Relaxed structures from a DFT study of ZrCl4 adsorbed on a free monolayer of MoS2

They can include metastable forms and reference structures, such as a clean host or a free molecule. Learned potentials proposed many of the starting structures, and made any amorphous part.

A slab (Cl4Mo16S32Zr), relaxed in r2SCAN+rVV10 with the first atom held:
53
Lattice="12.6927 0 0 -6.3464 10.9922 0 0 0 24" pbc="T T F"
S 1.587 0.916 5
S 4.758 0.918 4.989
S 7.934 0.917 4.986
S 11.11 0.919 4.989
S 0 3.66 4.989
S 3.175 3.66 4.989
S 6.348 3.664 4.987
S 9.52 3.664 4.987
S -1.587 6.411 4.986
S 1.587 6.412 4.984
S 4.761 6.412 4.985
S 7.934 6.411 4.987
S -3.176 9.161 4.989
S 0 9.16 4.984
S 3.174 9.16 4.984
S 6.351 9.161 4.989
Mo 6.347 1.832 6.542
Mo 9.52 1.832 6.542
Mo -1.586 4.58 6.542
Mo 1.587 4.581 6.54
Mo 4.761 4.58 6.542
Mo 7.934 4.58 6.544
Mo -3.172 7.328 6.542
Mo 0.001 7.328 6.54
Mo 3.174 7.328 6.54
Mo 6.347 7.327 6.542
Mo -1.585 10.076 6.539
Mo 1.587 10.076 6.54
Mo 4.76 10.076 6.54
Mo -0.001 1.833 6.552
Mo 3.176 1.833 6.551
Mo -4.759 10.074 6.551
S 1.588 0.916 8.112
S 4.766 0.912 8.098
S 7.933 0.915 8.097
S 11.101 0.911 8.098
S 0.001 3.671 8.098
S 3.173 3.671 8.098
S 6.347 3.664 8.099
S 9.521 3.664 8.099
S -1.585 6.412 8.097
S 1.587 6.413 8.095
S 4.76 6.412 8.097
S 7.934 6.413 8.099
S -3.166 9.157 8.098
S 0.001 9.16 8.095
S 3.173 9.16 8.095
S 6.341 9.157 8.098
Cl -0.347 2.033 11.29
Cl 3.507 2.029 11.293
Cl -4.765 9.688 11.293
Zr 1.579 0.92 11.976
Cl 1.577 0.92 14.295

A slab (Cl4Mo16S32Zr), relaxed in r2SCAN+rVV10 with the first atom held:
53
Lattice="12.6927 0 0 -6.3464 10.9922 0 0 0 24" pbc="T T F"
S 1.587 0.916 5
S 4.759 0.917 5.002
S 7.93 0.916 5
S 11.105 0.916 4.997
S 0 3.665 4.996
S 3.174 3.664 5
S 6.344 3.664 5
S 9.518 3.665 4.996
S -1.587 6.414 4.996
S 1.587 6.414 4.998
S 4.759 6.413 5.002
S 7.931 6.414 4.997
S -3.174 9.163 5
S -0.001 9.163 5
S 3.172 9.161 5.002
S 6.345 9.161 5.001
Mo -0.001 1.833 6.552
Mo 3.172 1.833 6.557
Mo 6.345 1.833 6.557
Mo 9.518 1.833 6.552
Mo -1.587 4.581 6.552
Mo 1.586 4.581 6.552
Mo 4.759 4.581 6.556
Mo 7.932 4.581 6.552
Mo -3.174 7.329 6.552
Mo -0.001 7.329 6.552
Mo 3.171 7.329 6.556
Mo 6.346 7.329 6.556
Mo -4.76 10.077 6.556
Mo -1.587 10.077 6.557
Mo 1.585 10.077 6.556
Mo 4.759 10.078 6.556
S 1.584 0.918 8.111
S 4.759 0.917 8.113
S 7.934 0.918 8.111
S 11.105 0.921 8.106
S -0.002 3.665 8.108
S 3.171 3.666 8.111
S 6.347 3.666 8.111
S 9.519 3.665 8.108
S -1.588 6.412 8.108
S 1.582 6.411 8.106
S 4.759 6.413 8.112
S 7.936 6.411 8.106
S -3.174 9.159 8.111
S -0.001 9.159 8.111
S 3.173 9.161 8.112
S 6.345 9.161 8.112
Cl 6.659 7.113 11.386
Cl 2.841 7.172 11.385
Cl 4.803 10.447 11.386
Zr 4.767 8.244 12.128
Cl 4.767 8.244 14.448

A slab (Cl4Mo16S32Zr), relaxed in r2SCAN+rVV10 with the first atom held:
53
Lattice="12.6927 0 0 -6.3464 10.9922 0 0 0 24" pbc="T T F"
S 1.587 0.916 5
S 4.76 0.918 4.993
S 7.938 0.917 4.993
S 11.11 0.916 5
S 0.002 3.664 5.002
S 3.174 3.665 4.999
S 6.349 3.666 4.995
S 9.523 3.665 5
S -1.584 6.41 4.999
S 1.589 6.411 4.999
S 4.763 6.412 4.999
S 7.934 6.412 4.999
S -3.172 9.159 4.994
S 0.003 9.158 4.993
S 3.177 9.159 4.995
S 6.349 9.159 4.999
Mo 6.349 1.831 6.547
Mo -1.583 10.077 6.546
Mo 1.588 10.077 6.547
Mo 0.002 1.831 6.557
Mo 3.175 1.832 6.553
Mo 9.522 1.832 6.554
Mo -1.585 4.58 6.556
Mo 1.589 4.58 6.556
Mo 4.763 4.579 6.554
Mo 7.935 4.579 6.554
Mo -3.17 7.329 6.553
Mo 0.002 7.328 6.553
Mo 3.175 7.329 6.553
Mo 6.349 7.328 6.556
Mo -4.756 10.076 6.553
Mo 4.761 10.076 6.554
S 1.59 0.915 8.111
S 4.764 0.915 8.105
S 7.933 0.915 8.105
S 11.107 0.915 8.111
S 0.002 3.664 8.112
S 3.177 3.663 8.111
S 6.348 3.658 8.104
S 9.52 3.663 8.111
S -1.584 6.414 8.11
S 1.589 6.414 8.111
S 4.76 6.411 8.11
S 7.938 6.412 8.109
S -3.165 9.163 8.103
S 0.002 9.162 8.104
S 3.17 9.163 8.104
S 6.349 9.162 8.109
Cl 6.4 5.162 11.388
Cl -4.412 8.477 11.391
Cl 4.47 8.453 11.389
Zr 6.383 7.363 12.138
Cl 6.386 7.365 14.458
